Relaxed surfaces of MnSb (P63/mmc)

Miller indices refer to the conventional cell with roughly a = 4.1 Å, c = 5.8 Å. A slab's termination, or an adsorbate's site, needn't be the most stable one. Unless it was free, the lattice is the bulk crystal's, which may come from another functional.

A (10-12) slab (8 Mn and 8 Sb atoms, net moment 31.8 μB), relaxed in r2SCAN:
16
Lattice="4.1467 0 0 0 9.2345 0 0 0 21.8041" pbc="T T F"
Sb 2.073 8.967 7.075
Mn 0 1.484 7.556
Mn 2.073 6.268 7.585
Sb 2.073 3.501 7.68
Sb 0 6.417 9.414
Mn 0 3.611 9.597
Mn 2.073 8.319 9.764
Sb 0 0.867 10.299
Sb 2.073 3.636 11.505
Mn 0 5.419 12.04
Mn 2.073 0.893 12.207
Sb 2.073 7.321 12.39
Sb 0 1.003 14.124
Mn 2.073 3.02 14.249
Mn 0 7.47 14.22
Sb 0 4.771 14.729

A (10-12) slab with H added as an adsorbate (1 H, 16 Mn and 16 Sb atoms, net moment 62.9 μB), relaxed in r2SCAN with the first 16 atoms held:
33
Lattice="8.2934 0 0 0 9.2345 0 0 0 21.8041" pbc="T T F"
Sb 2.073 8.967 5.825
Sb 6.22 8.967 5.825
Mn 0 1.484 6.306
Mn 4.147 1.484 6.306
Mn 2.073 6.268 6.335
Mn 6.22 6.268 6.335
Sb 2.073 3.501 6.43
Sb 6.22 3.501 6.43
Sb 0 6.417 8.164
Sb 4.147 6.417 8.164
Mn 0 3.611 8.347
Mn 4.147 3.611 8.347
Mn 2.073 8.319 8.514
Mn 6.22 8.319 8.514
Sb 0 0.867 9.049
Sb 4.147 0.867 9.049
Sb 2.073 3.618 10.267
Sb 6.219 3.642 10.266
Mn 0.062 5.438 10.822
Mn 4.08 5.439 10.823
Mn 2.074 0.88 10.943
Sb 6.218 7.223 10.93
Mn 6.221 0.857 10.952
Sb 2.069 7.39 11.423
Sb 4.164 0.985 12.845
Sb 8.278 0.989 12.846
Mn 2.077 2.965 12.996
Mn 6.22 2.982 12.98
Mn 4.57 7.444 13.123
Mn 7.881 7.444 13.113
Sb 4.155 4.7 13.474
Sb 8.288 4.699 13.471
H 6.228 7.457 13.906

A (10-12) slab with CO added as an adsorbate (1 C, 16 Mn, 1 O and 16 Sb atoms, net moment 60.7 μB), relaxed in r2SCAN with the first 16 atoms held:
34
Lattice="8.2934 0 0 0 9.2345 0 0 0 21.8041" pbc="T T F"
Sb 2.073 8.967 5.825
Sb 6.22 8.967 5.825
Mn 0 1.484 6.306
Mn 4.147 1.484 6.306
Mn 2.073 6.268 6.335
Mn 6.22 6.268 6.335
Sb 2.073 3.501 6.43
Sb 6.22 3.501 6.43
Sb 0 6.417 8.164
Sb 4.147 6.417 8.164
Mn 0 3.611 8.347
Mn 4.147 3.611 8.347
Mn 2.073 8.319 8.514
Mn 6.22 8.319 8.514
Sb 0 0.867 9.049
Sb 4.147 0.867 9.049
Sb 2.071 3.644 10.268
Sb 6.227 3.637 10.271
Mn 4.175 5.439 10.808
Mn 8.251 5.455 10.784
Mn 2.085 0.86 10.936
Mn 6.233 0.868 10.915
Sb 2.064 7.26 11.007
Sb 6.201 7.353 11.301
Sb 0.016 0.928 12.81
Sb 4.168 0.982 12.803
Mn 0.113 7.365 12.885
Mn 6.258 2.918 12.954
Mn 2.077 2.951 12.965
Mn 3.902 7.417 13.098
Sb 4.181 4.631 13.435
Sb 0.037 4.711 13.426
C 1.422 7.5 14.108
O 2.437 7.591 14.732

A (10-12) slab with CO added as an adsorbate (1 C, 16 Mn, 1 O and 16 Sb atoms, net moment 62.9 μB), relaxed in r2SCAN with the first 16 atoms held:
34
Lattice="8.2934 0 0 0 9.2345 0 0 0 21.8041" pbc="T T F"
Sb 2.073 8.967 5.825
Sb 6.22 8.967 5.825
Mn 0 1.484 6.306
Mn 4.147 1.484 6.306
Mn 2.073 6.268 6.335
Mn 6.22 6.268 6.335
Sb 2.073 3.501 6.43
Sb 6.22 3.501 6.43
Sb 0 6.417 8.164
Sb 4.147 6.417 8.164
Mn 0 3.611 8.347
Mn 4.147 3.611 8.347
Mn 2.073 8.319 8.514
Mn 6.22 8.319 8.514
Sb 0 0.867 9.049
Sb 4.147 0.867 9.049
Sb 6.22 3.625 10.261
Sb 2.073 3.634 10.355
Mn 4.155 5.421 10.76
Mn 8.285 5.421 10.76
Mn 2.073 0.877 10.948
Mn 6.22 0.88 10.931
Sb 2.073 7.302 11.127
Sb 6.22 7.316 11.15
Sb 4.154 0.952 12.857
Sb 8.286 0.952 12.857
Mn 2.073 2.918 13.013
Mn 6.22 2.963 12.998
Mn 0.016 7.427 12.963
Mn 4.13 7.427 12.963
Sb 4.156 4.727 13.433
Sb 8.284 4.727 13.433
C 2.073 2.675 15.006
O 2.073 2.591 16.142

A (10-12) slab (16 Mn and 16 Sb atoms, net moment 63.6 μB), relaxed in r2SCAN with the first 16 atoms held:
32
Lattice="8.2934 0 0 0 9.2345 0 0 0 21.8041" pbc="T T F"
Sb 2.073 8.967 5.825
Sb 6.22 8.967 5.825
Mn 0 1.484 6.306
Mn 4.147 1.484 6.306
Mn 2.073 6.268 6.335
Mn 6.22 6.268 6.335
Sb 2.073 3.501 6.43
Sb 6.22 3.501 6.43
Sb 0 6.417 8.164
Sb 4.147 6.417 8.164
Mn 0 3.611 8.347
Mn 4.147 3.611 8.347
Mn 2.073 8.319 8.514
Mn 6.22 8.319 8.514
Sb 0 0.867 9.049
Sb 4.147 0.867 9.049
Sb 2.076 3.632 10.26
Sb 6.221 3.631 10.264
Mn 4.151 5.415 10.783
Mn 8.292 5.413 10.786
Mn 2.078 0.88 10.96
Mn 6.224 0.884 10.956
Sb 2.077 7.306 11.132
Sb 6.218 7.315 11.139
Sb 0.007 0.986 12.879
Sb 4.159 0.993 12.877
Mn 2.081 3.005 12.998
Mn 6.234 3.002 13.007
Mn 0.004 7.457 12.966
Mn 4.148 7.461 12.976
Sb 0.01 4.76 13.473
Sb 4.16 4.756 13.467
